Relaxed crystal structures

Nb2SiO5 (P63/mmc), relaxed in r2SCAN:
{"group": "P6_3/mmc", "cell": {"a": 3.015, "c": 22.095}, "sites": [["Nb", "4e", 0, 0, 0.1108], ["Si", "2c", "1/3", "2/3", 0.25], ["O", "2d", "1/3", "2/3", 0.75], ["O", "4f", "1/3", "2/3", 0.0601], ["O", "4f", "1/3", "2/3", 0.1733]]}

Nb2SiO5 (P-1), relaxed in r2SCAN:
{"group": "P-1", "cell": {"a": 7.484, "b": 8.328, "c": 6.013, "alpha": 89.42, "beta": 101.9, "gamma": 103.99}, "sites": [["Nb", "2i", 0.2929, 0.699, 0.441], ["Nb", "2i", 0.2946, 0.708, 0.9785], ["Nb", "2i", 0.0899, 0.4015, 0.6313], ["Nb", "2i", 0.117, 0.8977, 0.1496], ["Si", "2i", 0.2915, 0.0722, 0.6964], ["Si", "2i", 0.3002, 0.3312, 0.1852], ["O", "2i", 0.1249, 0.1637, 0.1254], ["O", "2i", 0.0796, 0.6321, 0.1374], ["O", "2i", 0.2933, 0.451, 0.9666], ["O", "2i", 0.2942, 0.958, 0.9212], ["O", "2i", 0.1087, 0.149, 0.6623], ["O", "2i", 0.1091, 0.6615, 0.6758], ["O", "2i", 0.2907, 0.4365, 0.4103], ["O", "2i", 0.2899, 0.9578, 0.4776], ["O", "2i", 0.4992, 0.2738, 0.2389], ["O", "2i", 0.4816, 0.2242, 0.7428]]}

Nb2SiO5 (P-1), relaxed in r2SCAN:
{"group": "P-1", "cell": {"a": 7.782, "b": 7.865, "c": 7.626, "alpha": 68.38, "beta": 86.09, "gamma": 61.64}, "sites": [["Nb", "2i", 0.2422, 0.9094, 0.1597], ["Nb", "2i", -0.002, 0.2608, 0.8428], ["Nb", "2i", 0.8354, 0.1378, 0.1669], ["Nb", "2i", 0.3212, 0.3985, 0.8549], ["Si", "2i", 0.4287, 0.3622, 0.4157], ["Si", "2i", 0.1332, 0.2291, 0.4079], ["O", "2i", 0.2626, 0.1755, -0.0111], ["O", "2i", 0.5755, 0.2499, 0.0047], ["O", "2i", 0.8264, 0.423, 0.0091], ["O", "2i", 0.2617, 0.6109, 0.3326], ["O", "2i", 0.097, 0.0783, 0.3323], ["O", "2i", 0.8513, 0.8613, 0.3614], ["O", "2i", 0.5367, 0.7236, 0.3509], ["O", "2i", 0.9502, 0.4666, 0.3151], ["O", "2i", 0.6274, 0.3415, 0.3178], ["O", "2i", 0.3385, 0.2355, 0.3598]]}

Nb2SiO5 (P-1), relaxed in r2SCAN:
{"group": "P-1", "cell": {"a": 7.79, "b": 7.928, "c": 14.374, "alpha": 87.47, "beta": 98.53, "gamma": 60.24}, "sites": [["Nb", "2i", 0.2172, 0.8126, 0.33], ["Nb", "2i", 0.9765, 0.645, 0.3309], ["Nb", "2i", 0.8063, 0.0499, 0.3307], ["Nb", "2i", 0.6571, 0.4997, 0.3232], ["Nb", "2i", 0.1206, 0.667, 0.1673], ["Nb", "2i", 0.7145, 0.9009, 0.1724], ["Nb", "2i", 0.9504, 0.0738, 0.1686], ["Nb", "2i", 0.259, 0.221, 0.1765], ["Si", "2i", 0.4243, 0.3367, 0.4588], ["Si", "2i", 0.1309, 0.199, 0.4542], ["Si", "2i", 0.7804, 0.5471, 0.0421], ["Si", "2i", 0.3534, 0.8423, 0.0441], ["O", "2i", 0.2494, 0.5646, 0.4182], ["O", "2i", 0.0826, 0.0339, 0.4144], ["O", "2i", 0.8345, 0.8326, 0.4306], ["O", "2i", 0.5237, 0.6845, 0.4249], ["O", "2i", 0.9388, 0.4146, 0.4087], ["O", "2i", 0.6167, 0.2897, 0.4095], ["O", "2i", 0.3327, 0.1945, 0.4307], ["O", "2i", 0.2196, 0.033, 0.247], ["O", "2i", 0.5296, 0.1212, 0.2462], ["O", "2i", 0.1311, 0.434, 0.2481], ["O", "2i", 0.7023, 0.6876, 0.2578], ["O", "2i", 0.392, 0.5985, 0.2493], ["O", "2i", 0.7881, 0.2854, 0.2498], ["O", "2i", 0.8547, 0.6956, 0.0823], ["O", "2i", 0.1581, 0.8624, 0.0826], ["O", "2i", 0.7033, 0.1119, 0.0713], ["O", "2i", 0.2505, 0.4267, 0.0743], ["O", "2i", 0.4041, 1.0003, 0.0905], ["O", "2i", 0.9517, 0.3243, 0.0913], ["O", "2i", 0.5575, 0.6247, 0.0691]]}

Nb2SiO5 (C2/c), relaxed in r2SCAN:
{"group": "C2/c", "cell": {"a": 13.492, "b": 8.039, "c": 14.659, "beta": 105.15}, "sites": [["Nb", "8f", 0.9238, 0.8771, 0.0788], ["Nb", "8f", 0.1325, 0.9199, 0.0806], ["Nb", "8f", 0.0123, 0.2042, 0.0814], ["Nb", "8f", 0.3619, -0.0091, 0.0727], ["Si", "8f", 0.6053, 0.0904, 0.205], ["Si", "8f", 0.8197, 0.1495, 0.2048], ["O", "8f", 0.7838, 0.9538, 0.9948], ["O", "8f", 0.5847, 0.8356, 0.0008], ["O", "8f", 0.3698, 0.789, 0.0006], ["O", "8f", 0.5613, 0.2726, 0.1605], ["O", "8f", 0.9132, 0.0812, 0.1625], ["O", "8f", 0.1411, 0.1234, 0.1802], ["O", "8f", 0.3705, 0.1408, 0.1821], ["O", "8f", 0.2926, 0.8355, 0.1627], ["O", "8f", 0.5222, 0.9466, 0.1587], ["O", "8f", 0.712, 0.0463, 0.1771]]}

Nb2SiO5 (Fdd2), relaxed in r2SCAN:
{"group": "Fdd2", "cell": {"a": 7.778, "b": 7.974, "c": 13.274}, "sites": [["Nb", "16b", 0.1189, 0.1193, 0], ["Si", "8a", 0, 0, 0.3798], ["O", "8a", 0, 0, 0.8719], ["O", "16b", 0.121, 0.1192, 0.3104], ["O", "16b", 0.1241, 0.379, 0.9462]]}

Nb2SiO5 (P-1), relaxed in r2SCAN:
{"group": "P-1", "cell": {"a": 7.3, "b": 7.808, "c": 7.752, "alpha": 73.02, "beta": 89.14, "gamma": 70.87}, "sites": [["Nb", "2i", 0.1908, 0.9635, 0.2045], ["Nb", "2i", 0.7888, 0.1624, 0.0968], ["Nb", "2i", 0.9393, 0.7661, 0.1391], ["Nb", "2i", 0.6209, 0.5815, 0.0426], ["Si", "2i", 0.961, 0.3125, 0.406], ["Si", "2i", 0.6404, 0.8933, 0.454], ["O", "2i", 0.1575, 0.5918, 0.048], ["O", "2i", 0.2553, 0.1949, 0.0621], ["O", "2i", 0.4114, 0.7756, 0.1238], ["O", "2i", 0.5532, 0.3479, 0.1897], ["O", "2i", 0.704, 0.9375, 0.2523], ["O", "2i", 0.8373, 0.5195, 0.2717], ["O", "2i", 0.9641, 0.1446, 0.3172], ["O", "2i", 0.1029, 0.7367, 0.387], ["O", "2i", 0.1948, 0.2933, 0.4221], ["O", "2i", 0.4022, 0.9276, 0.4518]]}

Nb2SiO5 (P-1), relaxed in r2SCAN+rVV10:
{"group": "P-1", "cell": {"a": 7.757, "b": 7.843, "c": 7.601, "alpha": 68.36, "beta": 86.07, "gamma": 61.58}, "sites": [["Nb", "2i", 0.2431, 0.9082, 0.1601], ["Nb", "2i", 0.9989, 0.2608, 0.8424], ["Nb", "2i", 0.8357, 0.1384, 0.1674], ["Nb", "2i", 0.3207, 0.3986, 0.8549], ["Si", "2i", 0.4297, 0.3607, 0.416], ["Si", "2i", 0.1349, 0.2279, 0.4079], ["O", "2i", 0.2646, 0.1734, 0.9903], ["O", "2i", 0.5751, 0.2522, 0.0056], ["O", "2i", 0.8285, 0.4237, 0.008], ["O", "2i", 0.2618, 0.6099, 0.3338], ["O", "2i", 0.0973, 0.0767, 0.3336], ["O", "2i", 0.848, 0.8625, 0.3607], ["O", "2i", 0.5364, 0.7262, 0.35], ["O", "2i", 0.9507, 0.4662, 0.3164], ["O", "2i", 0.6295, 0.341, 0.3192], ["O", "2i", 0.341, 0.2334, 0.3579]]}

Nb2SiO5 (C2/m), relaxed in r2SCAN:
{"group": "C2/m", "cell": {"a": 14.234, "b": 2.915, "c": 9.364, "beta": 109.13}, "sites": [["Nb", "4i", 0.0192, 0, 0.3328], ["Nb", "4i", 0.3313, 0, 0.4116], ["Si", "4i", 0.3517, 0, 0.8787], ["O", "4i", 0.1396, 0, 0.0337], ["O", "4i", 0.1742, 0, 0.432], ["O", "4i", 0.244, 0, 0.747], ["O", "4i", 0.4166, 0, 0.2777], ["O", "4i", 0.4407, 0, 0.8041]]}

Nb2SiO5 (C2/m), relaxed in r2SCAN+rVV10:
{"group": "C2/m", "cell": {"a": 14.178, "b": 2.917, "c": 9.175, "beta": 109.9}, "sites": [["Nb", "4i", 0.0173, 0, 0.3284], ["Nb", "4i", 0.3304, 0, 0.4105], ["Si", "4i", 0.3548, 0, 0.8877], ["O", "4i", 0.1363, 0, 0.023], ["O", "4i", 0.1737, 0, 0.4291], ["O", "4i", 0.2458, 0, 0.752], ["O", "4i", 0.4142, 0, 0.2728], ["O", "4i", 0.4438, 0, 0.8121]]}
